Relaxed crystal structures

Mn6PtInN2 (Fm-3m), relaxed in r2SCAN:
{"group": "Fm-3m", "cell": {"a": 8.033}, "sites": [["Mn", "24d", 0, 0.25, 0.25], ["In", "4a", 0, 0, 0], ["Pt", "4b", 0.5, 0.5, 0.5], ["N", "8c", 0.25, 0.25, 0.25]]}
